Relaxed point defects in CdBe4Te5 (I-4m2)

Each is one defect in a periodic cell, named by the atoms that it adds and removes. Nearby atoms may have rearranged, and its site needn't be the most stable one. Unless it was free, the lattice is the bulk crystal's, which may come from another functional.

One interstitial Ag atom (AgBe20Cd5Te25, net moment 1 μB), relaxed in r2SCAN+rVV10 with the lattice free:
51
Lattice="8.1606 4.0803 0 4.0803 -8.1606 0 -18.3614 6.1205 -14.9184" pbc="T T T"
Cd -14.274 6.128 -14.917
Cd -10.205 10.187 -14.917
Te -14.25 4.083 -13.022
Te -10.199 4.077 -13.038
Te -6.149 4.072 -13.022
Te -10.317 0.001 -12.91
Te -10.082 8.153 -12.91
Be -12.227 4.076 -11.659
Be -8.172 4.078 -11.659
Be -8.159 -0.003 -11.644
Be -3.97 -0.002 -11.555
Be -4.188 4.076 -11.555
Te -8.155 -2.047 -10.251
Te -8.163 2.041 -10.251
Te -4.079 2.037 -10.197
Te -8.14 6.101 -10.227
Te -4.098 6.133 -10.227
Be -6.117 -2.045 -8.858
Be -2.041 6.119 -8.858
Be -2.039 -2.043 -8.831
Be -6.13 2.03 -8.842
Be -2.027 2.044 -8.842
Te -6.119 -0.008 -7.469
Te -2.034 -0.003 -7.458
Te 2.042 -0.003 -7.464
Te -6.124 4.077 -7.458
Te -2.039 4.082 -7.469
Be -4.081 -4.085 -6.069
Be -4.072 -0.014 -6.086
Be 0.003 -0.001 -6.069
Be -4.086 4.089 -6.086
Be 0.001 4.077 -6.096
Te 4.066 -2.062 -4.7
Te 0.006 -2.039 -4.676
Te -4.079 2.037 -4.73
Te 4.078 2.033 -4.676
Te 0.018 2.056 -4.7
Be 6.123 -2.152 -3.372
Be -2.04 2.146 -3.372
Be -2.039 -2.043 -3.284
Be 2.043 -2.03 -3.269
Be 2.04 2.024 -3.269
Te 6.117 -0.12 -2.017
Te -2.034 0.114 -2.017
Te 2.036 -4.054 -1.905
Te 6.127 -4.113 -1.905
Te 2.042 -0.003 -1.889
Cd 4.082 -4.083 -0.004
Cd 8.173 -4.089 -0.01
Cd 8.151 0.002 -0.01
Ag 6.122 2.037 -0.004
